Relaxed structures from a DFT study of Si on Ga's site at the As core of the 90° Shockley partial in GaAs (F-43m)

They can include metastable forms and reference structures, such as a clean host or a free molecule. Learned potentials proposed many of the starting structures, and made any amorphous part.

The defect in the dipole's cell (As288Ga287Si, charge -1), relaxed in r2SCAN:
576
Lattice="19.6274 -19.6999 0.0151 21.968 19.6999 -0.0305 0 0 16.0337" pbc="T T T"
As 20.443 -16.826 0.037
Ga 22.728 -15.998 0.027
As 15.683 -13.532 0.023
As 22.627 -13.539 0.015
Ga 18.002 -12.711 0.021
Ga 24.906 -12.682 0.004
As 10.981 -10.255 0.026
As 17.971 -10.248 0.013
Ga 20.289 -9.433 0.007
As 20.331 -6.973 0
As 27.198 -6.992 -0.003
Ga 29.486 -6.175 0.001
Ga 8.596 -6.119 0.023
Ga 15.7 -6.137 0.003
As 36.232 -3.781 -0.008
As 8.504 -3.662 0.025
Ga 3.818 -2.872 0.033
Ga 18.181 -2.863 -0.002
As 18.524 -0.419 -0.002
As 38.251 -0.432 -0.006
As 35.455 2.821 0.019
As 21.138 2.877 -0.01
Ga 30.606 3.598 0.038
Ga 37.764 3.707 0.01
Ga 16.641 3.758 -0.006
As 30.607 6.091 0.011
As 16.71 6.194 -0.004
As 23.582 6.163 -0.008
Ga 19.004 7 -0.007
Ga 25.917 6.969 -0.006
Ga 32.943 6.953 0.002
As 19.02 9.447 0
As 25.948 9.432 -0.003
Ga 14.431 10.215 0.004
Ga 21.322 10.265 -0.004
Ga 28.276 10.255 0.006
As 14.386 12.65 0.03
As 21.282 12.717 0.002
As 28.247 12.721 -0.002
Ga 16.679 13.483 -0.018
Ga 23.586 13.538 -0.001
As 23.483 15.992 0.002
Ga 18.859 16.804 -0.003
As 3.487 -0.419 0.111
Ga 1.161 0.418 0.076
Ga 7.912 0.394 0.066
Ga 31.891 -3.002 0.16
Ga 13.886 0.623 0.269
As 32.448 -0.618 0.622
Ga 11.644 0.61 1.305
As 34.695 -0.602 1.783
Ga 12.179 -6.051 1.949
As 12.24 -3.568 1.856
As 28.757 -0.466 1.891
Ga 24.315 0.427 1.926
As 10.972 2.932 1.896
Ga 8.701 7.006 1.944
As 16.985 -16.82 2.038
Ga 19.287 -15.99 2.037
As 19.17 -13.535 2.024
As 26.046 -13.509 1.992
Ga 14.471 -12.749 2.026
Ga 21.473 -12.718 2.016
As 14.466 -10.263 2.016
As 21.437 -10.261 2.009
As 28.304 -10.262 1.985
Ga 30.609 -9.504 1.989
Ga 9.819 -9.392 2.033
Ga 16.799 -9.434 2.019
Ga 23.736 -9.433 2.006
As 30.602 -7.08 1.978
As 16.841 -6.964 2.019
As 23.765 -6.981 1.999
As 9.83 -6.899 2.022
Ga 19.177 -6.15 2.007
Ga 26.064 -6.165 1.997
As 5.031 -3.676 2.043
As 19.298 -3.69 2.011
As 26.16 -3.713 1.979
Ga 35.108 -3.015 2.009
Ga 21.632 -2.854 1.992
Ga 28.464 -2.918 1.987
Ga 14.68 -2.805 1.981
As 21.959 -0.407 1.979
Ga 17.495 0.418 2.029
Ga 39.277 0.425 2.019
As 4.243 2.867 2.016
As 17.715 2.876 2
As 24.637 2.872 1.976
Ga 34.158 3.562 2.011
Ga 6.494 3.749 1.968
Ga 20.018 3.706 1.999
Ga 27.019 3.654 1.979
Ga 13.21 3.83 1.963
As 27.093 6.128 1.989
As 34.102 6.069 2.001
As 20.125 6.162 2
As 13.266 6.251 1.989
Ga 29.443 6.937 2.022
Ga 15.573 6.993 1.999
Ga 22.438 6.988 1.999
As 15.576 9.428 2.01
As 22.471 9.445 2.004
As 29.465 9.427 2.008
Ga 17.866 10.256 2.004
Ga 24.789 10.266 2.003
As 17.814 12.701 2.007
As 24.761 12.726 2.007
Ga 20.106 13.529 2.002
Ga 27.081 13.562 2.01
As 20.001 15.979 2.006
Ga 22.284 16.814 2.001
As 21.969 19.272 2.015
Ga 32.89 -6.298 2.085
Ga 7.35 -2.797 2.075
As 15.207 -0.394 2.06
Ga 4.67 0.419 2.095
As 31.705 2.763 2.095
As 32.859 -3.879 2.18
As 7.049 -0.341 2.218
Ga 31.028 0.374 2.325
As 11.756 -0.36 3.635
Ga 11.191 -2.751 3.917
Ga 27.658 0.384 3.895
Ga 9.86 3.798 3.926
As 9.847 6.23 3.939
As 20.439 -16.829 4.04
Ga 22.729 -16.002 4.035
As 15.673 -13.548 4.028
As 22.615 -13.549 4.021
Ga 17.994 -12.724 4.025
Ga 24.904 -12.728 4.01
As 10.983 -10.265 4.031
As 17.967 -10.262 4.018
As 24.859 -10.281 4.005
Ga 27.151 -9.482 3.991
Ga 13.305 -9.39 4.012
Ga 20.283 -9.443 4.012
As 20.321 -6.985 4.008
As 27.152 -7.049 3.992
As 13.326 -6.899 3.988
Ga 29.457 -6.326 3.991
Ga 22.63 -6.152 3.999
Ga 15.682 -6.108 4.023
Ga 8.676 -6.007 4.034
As 29.455 -3.917 3.967
As 22.748 -3.698 3.991
As 15.775 -3.64 4.03
As 8.703 -3.499 4.04
Ga 3.784 -2.882 4.033
Ga 25.059 -2.87 3.978
Ga 18.155 -2.846 4.014
As 3.444 -0.426 4.037
As 25.344 -0.422 3.96
As 38.072 -0.43 3.958
Ga 1.12 0.412 4.031
Ga 14.051 0.404 4.046
Ga 20.863 0.423 4.017
Ga 35.679 0.4 3.978
As 28.153 2.815 4.006
As 14.282 2.882 3.954
As 21.154 2.874 3.997
As 35.411 2.851 4.01
As 7.578 2.994 3.996
Ga 16.578 3.693 3.997
Ga 23.491 3.7 3.988
Ga 37.747 3.69 4.001
As 16.677 6.149 4.005
As 23.599 6.162 3.996
Ga 32.944 6.939 4.013
Ga 12.134 7.022 3.995
Ga 18.977 6.975 4.003
Ga 25.935 6.976 3.995
As 12.125 9.447 3.997
As 19.001 9.429 4.009
As 25.974 9.448 4.001
Ga 14.436 10.202 4.023
Ga 21.304 10.256 4.007
Ga 28.306 10.292 4.009
As 21.258 12.71 4.01
As 28.31 12.777 4.005
Ga 16.672 13.509 4.023
Ga 23.565 13.53 4.006
As 23.454 15.984 4.007
Ga 18.835 16.82 4.003
As 36.209 -3.744 4.054
As 18.515 -0.402 4.072
Ga 30.574 3.613 4.094
As 30.596 6.098 4.052
As 14.411 12.624 4.056
Ga 31.675 -3.041 4.167
Ga 8.081 0.606 4.301
As 31.147 -0.642 4.584
Ga 10.316 0.6 5.334
As 28.874 -0.636 5.746
Ga 28.404 -3.029 5.946
As 10.946 2.926 5.908
As 16.951 -16.829 6.043
Ga 19.262 -16.006 6.039
As 19.155 -13.547 6.033
As 26.041 -13.511 6.026
Ga 14.505 -12.709 6.034
Ga 21.461 -12.731 6.026
As 21.423 -10.273 6.02
As 28.302 -10.269 5.992
As 14.484 -10.238 6.014
Ga 30.6 -9.483 6.015
Ga 9.822 -9.401 6.037
Ga 16.814 -9.426 6.022
Ga 23.721 -9.449 6.005
As 30.59 -7.061 6.03
As 16.855 -6.964 6.014
As 23.743 -6.999 6.005
As 9.831 -6.907 6.035
Ga 19.188 -6.151 6.015
Ga 26.042 -6.201 5.989
Ga 12.176 -6.054 6.012
As 26.106 -3.758 5.987
As 5.003 -3.705 6.025
As 19.311 -3.696 6.005
As 12.228 -3.565 6.009
Ga 21.644 -2.862 6
Ga 35.037 -2.892 6.043
Ga 7.308 -2.816 6.022
As 21.979 -0.416 6.009
As 34.719 -0.443 6.023
Ga 24.3 0.432 5.987
Ga 39.214 0.409 5.996
As 4.235 2.871 6.025
As 17.694 2.871 6.006
As 24.623 2.877 5.999
Ga 6.497 3.748 6.024
Ga 13.231 3.727 5.971
Ga 20.013 3.692 5.998
Ga 26.989 3.68 5.993
As 27.084 6.146 6.008
As 34.154 6.145 6.019
As 13.253 6.18 5.99
As 20.122 6.152 6.003
Ga 8.704 6.993 5.958
Ga 15.553 6.972 6.012
Ga 22.437 6.976 5.999
Ga 29.43 6.961 6.04
As 15.567 9.414 6.031
As 22.468 9.434 6.005
As 29.46 9.441 6.021
Ga 17.858 10.25 6.014
Ga 24.786 10.251 6.004
As 17.808 12.698 6.028
As 24.75 12.71 6.004
Ga 20.098 13.541 6.014
Ga 27.067 13.54 6.002
As 19.992 15.995 6.013
Ga 22.277 16.826 6.008
As 21.958 19.283 5.999
Ga 32.885 -6.275 6.063
As 32.837 -3.861 6.115
Ga 14.637 -2.777 6.057
As 6.757 -0.405 6.1
Ga 4.477 0.407 6.068
Ga 17.319 0.425 6.068
As 31.89 2.842 6.096
Ga 34.231 3.677 6.052
As 14.927 -0.326 6.196
Ga 32.393 0.435 6.338
As 10.203 -0.389 7.64
Ga 10.815 -2.777 7.917
As 25.49 -0.424 7.932
Ga 27.898 0.383 7.874
Ga 9.874 3.769 7.926
As 20.429 -16.832 8.044
Ga 22.717 -16.006 8.038
As 15.676 -13.541 8.042
As 22.616 -13.549 8.03
Ga 17.994 -12.717 8.04
Ga 24.895 -12.696 8.016
As 10.983 -10.262 8.046
As 17.968 -10.253 8.032
As 24.859 -10.256 8.012
Ga 27.156 -9.468 7.99
Ga 13.314 -9.42 8.023
Ga 20.286 -9.436 8.026
As 20.329 -6.976 8.026
As 27.159 -7.031 7.996
As 13.355 -6.945 7.996
Ga 22.646 -6.15 8.019
Ga 29.438 -6.232 8.014
Ga 8.597 -6.12 8.039
Ga 15.702 -6.138 8.02
As 29.484 -3.818 7.983
As 8.505 -3.663 8.041
As 15.828 -3.681 8.012
As 22.755 -3.692 8.011
As 36.184 -3.73 8.043
Ga 3.811 -2.87 8.041
Ga 18.185 -2.864 8.014
Ga 25.071 -2.858 7.99
As 18.529 -0.42 8.012
As 38.16 -0.428 8.026
Ga 20.849 0.425 7.994
As 28.192 2.831 7.973
As 35.431 2.81 8.04
As 7.632 2.877 8.004
As 21.141 2.873 8.006
As 14.36 3.006 8.004
Ga 23.477 3.704 8.002
Ga 37.736 3.693 8.03
Ga 16.642 3.758 8.011
As 30.606 6.092 8.039
As 9.841 6.205 7.957
As 16.71 6.193 8.014
As 23.585 6.16 8.008
Ga 32.947 6.942 8.031
Ga 12.133 6.998 7.994
Ga 19.004 7.002 8.008
Ga 25.92 6.967 8.013
As 12.123 9.438 8.004
As 19.02 9.448 8.013
As 25.95 9.43 8.014
Ga 14.425 10.227 8.034
Ga 21.32 10.27 8.008
Ga 28.277 10.253 8.027
As 21.276 12.722 8.009
As 28.248 12.719 8.015
Ga 16.651 13.529 8.027
Ga 23.581 13.542 8.009
As 23.475 15.996 8.006
Ga 18.822 16.82 8.017
Ga 31.747 -2.992 8.108
As 3.46 -0.419 8.106
Ga 35.8 0.334 8.104
Ga 1.119 0.409 8.054
Ga 7.913 0.394 8.08
Ga 30.601 3.601 8.077
As 14.37 12.662 8.074
Ga 13.885 0.624 8.284
As 32.21 -0.681 8.426
Ga 11.644 0.609 9.322
As 12.239 -3.569 9.872
Ga 24.319 0.423 9.943
As 10.971 2.933 9.913
Ga 19.278 -15.994 10.049
As 19.171 -13.537 10.04
As 26.045 -13.509 10.006
Ga 14.47 -12.753 10.048
Ga 21.474 -12.719 10.033
As 14.467 -10.266 10.035
As 21.438 -10.262 10.028
As 28.302 -10.266 9.99
Ga 30.604 -9.508 10.032
Ga 16.799 -9.434 10.037
Ga 23.738 -9.437 10.021
As 16.84 -6.964 10.038
As 23.777 -6.985 10.03
As 9.829 -6.901 10.039
Ga 26.075 -6.16 9.989
Ga 12.178 -6.053 9.965
Ga 19.175 -6.15 10.028
As 19.299 -3.689 10.031
As 26.141 -3.717 10.006
Ga 21.634 -2.852 10.011
Ga 28.443 -2.948 9.976
Ga 14.68 -2.807 9.995
As 28.751 -0.498 9.963
As 21.96 -0.406 9.998
Ga 17.495 0.415 10.042
Ga 39.294 0.416 10.016
As 4.239 2.868 10.026
As 17.716 2.873 10.014
As 24.638 2.869 9.996
Ga 6.492 3.747 9.983
Ga 20.019 3.704 10.013
Ga 27.02 3.652 10.001
Ga 13.213 3.823 9.982
As 27.094 6.127 10.01
As 34.107 6.053 10.03
As 13.272 6.244 10.01
As 20.127 6.16 10.012
Ga 29.446 6.931 10.049
Ga 8.703 6.998 9.959
Ga 15.576 6.994 10.019
Ga 22.438 6.988 10.012
As 15.582 9.43 10.027
As 22.472 9.446 10.015
As 29.466 9.423 10.03
Ga 17.87 10.261 10.017
Ga 24.789 10.269 10.016
As 17.823 12.706 10.016
As 24.76 12.729 10.016
Ga 20.113 13.536 10.014
Ga 27.08 13.565 10.022
As 20.003 15.982 10.009
Ga 22.284 16.816 10.008
As 21.984 19.273 10.016
As 16.979 -16.825 10.053
Ga 9.82 -9.396 10.051
As 30.579 -7.051 10.059
Ga 32.893 -6.21 10.119
As 32.859 -3.796 10.134
As 5.027 -3.673 10.052
Ga 7.347 -2.796 10.088
Ga 35.103 -2.822 10.058
As 15.207 -0.396 10.073
As 34.638 -0.442 10.093
Ga 4.657 0.419 10.094
As 31.728 2.727 10.108
Ga 34.184 3.536 10.058
As 7.04 -0.341 10.226
Ga 31.065 0.322 10.277
As 11.755 -0.361 11.65
Ga 11.189 -2.751 11.932
Ga 27.638 0.382 11.919
Ga 35.958 0.385 11.921
Ga 9.859 3.797 11.943
Ga 22.733 -15.995 12.049
As 15.691 -13.536 12.047
As 22.627 -13.538 12.037
Ga 18.006 -12.713 12.042
Ga 24.918 -12.715 12.026
As 10.982 -10.268 12.049
As 17.975 -10.254 12.036
As 24.879 -10.257 12.023
Ga 27.187 -9.49 12.008
Ga 13.304 -9.391 12.028
Ga 20.291 -9.437 12.031
As 20.328 -6.98 12.028
As 27.217 -7.023 12.011
As 13.323 -6.9 12.005
Si 29.468 -6.291 12.01
Ga 15.678 -6.108 12.04
Ga 22.637 -6.147 12.021
Ga 8.673 -6.005 12.049
As 29.475 -3.944 11.993
As 22.747 -3.695 12.016
As 36.241 -3.738 12.028
As 15.772 -3.64 12.047
Ga 3.786 -2.881 12.046
Ga 25.056 -2.868 12.008
Ga 18.152 -2.845 12.031
As 3.457 -0.424 12.048
As 25.331 -0.422 11.991
Ga 1.14 0.419 12.034
Ga 20.855 0.426 12.031
As 28.156 2.808 12.025
As 14.285 2.874 11.97
As 21.152 2.876 12.013
As 7.576 2.996 12.012
Ga 16.58 3.688 12.012
Ga 23.487 3.703 12.002
Ga 37.761 3.705 12.024
As 16.682 6.144 12.019
As 9.849 6.231 11.956
As 23.597 6.164 12.01
Ga 32.947 6.934 12.029
Ga 12.14 7.01 12.014
Ga 18.982 6.971 12.015
Ga 25.932 6.982 12.009
As 12.141 9.441 12.015
As 19.009 9.423 12.016
As 25.971 9.453 12.016
Ga 14.448 10.218 12.036
Ga 21.31 10.256 12.019
Ga 28.304 10.295 12.025
As 21.269 12.709 12.019
As 28.307 12.781 12.02
Ga 16.701 13.524 12.028
Ga 23.572 13.532 12.019
As 23.458 15.985 12.016
Ga 18.876 16.821 12.025
As 20.443 -16.823 12.053
As 8.7 -3.497 12.054
As 18.51 -0.402 12.088
As 38.281 -0.426 12.056
Ga 14.052 0.398 12.061
As 35.463 2.832 12.053
Ga 30.595 3.57 12.102
As 30.605 6.071 12.073
As 14.429 12.648 12.057
Ga 31.728 -3.045 12.163
Ga 8.075 0.605 12.312
As 31.225 -0.652 12.633
Ga 10.312 0.598 13.348
As 28.907 -0.626 13.743
As 34.893 -0.451 13.946
As 10.944 2.923 13.924
As 26.044 -13.505 14.045
Ga 14.51 -12.706 14.045
Ga 21.475 -12.72 14.044
As 21.438 -10.262 14.036
As 28.306 -10.266 14.02
As 14.485 -10.236 14.03
Ga 30.6 -9.487 14.011
Ga 16.814 -9.423 14.038
Ga 23.738 -9.439 14.027
As 16.852 -6.962 14.03
As 23.776 -6.989 14.014
As 30.581 -7.025 13.986
Ga 26.077 -6.175 14.036
Ga 12.173 -6.054 14.028
Ga 19.184 -6.149 14.03
As 5.001 -3.703 14.043
As 19.306 -3.694 14.023
As 26.132 -3.739 14.014
As 12.226 -3.565 14.025
Ga 28.435 -3.011 13.994
Ga 21.637 -2.858 14.021
Ga 35.117 -2.908 14.026
Ga 7.307 -2.815 14.039
As 21.963 -0.413 14.027
Ga 24.276 0.441 14.003
Ga 39.371 0.431 14.04
As 4.234 2.875 14.043
As 17.694 2.87 14.023
As 24.619 2.882 14.014
Ga 13.233 3.715 13.985
Ga 20.011 3.693 14.015
Ga 26.986 3.69 13.999
Ga 6.498 3.751 14.041
As 34.158 6.146 14.037
As 13.26 6.167 14.003
As 20.121 6.153 14.02
As 27.081 6.153 14.02
Ga 8.709 6.99 13.978
Ga 15.557 6.968 14.023
Ga 22.436 6.978 14.015
Ga 29.431 6.957 14.047
As 15.576 9.411 14.037
As 22.468 9.435 14.022
As 29.459 9.44 14.034
Ga 17.872 10.237 14.022
Ga 24.786 10.254 14.021
As 17.837 12.68 14.023
As 24.751 12.713 14.022
Ga 20.123 13.53 14.031
Ga 27.067 13.543 14.019
As 20.023 15.98 14.03
Ga 22.304 16.822 14.032
As 22.065 19.286 14.047
As 16.982 -16.822 14.066
Ga 19.283 -15.993 14.062
As 19.171 -13.535 14.05
Ga 9.819 -9.398 14.05
As 9.827 -6.905 14.051
Ga 32.917 -6.247 14.056
As 32.89 -3.828 14.132
Ga 14.634 -2.778 14.074
As 6.757 -0.404 14.119
Ga 4.477 0.41 14.088
Ga 17.316 0.425 14.085
As 31.93 2.794 14.122
Ga 34.263 3.679 14.05
As 14.925 -0.327 14.214
Ga 32.628 0.405 14.345
As 10.202 -0.388 15.657
Ga 10.814 -2.776 15.934
As 25.471 -0.417 15.939
Ga 27.868 0.398 15.856
Ga 9.874 3.768 15.944
As 24.877 -10.237 16.033
Ga 13.313 -9.418 16.038
Ga 27.178 -9.44 16.024
As 13.353 -6.943 16.012
Ga 22.649 -6.148 16.025
As 15.824 -3.68 16.03
As 22.756 -3.69 16.023
As 29.572 -3.733 16.025
Ga 25.071 -2.854 16.015
Ga 20.842 0.428 16.014
Ga 35.942 0.377 15.953
As 28.19 2.84 15.974
As 7.631 2.877 16.022
As 14.36 3.005 16.022
Ga 23.473 3.708 16.017
As 9.842 6.204 15.978
Ga 12.134 6.995 15.995
As 12.126 9.434 15.998
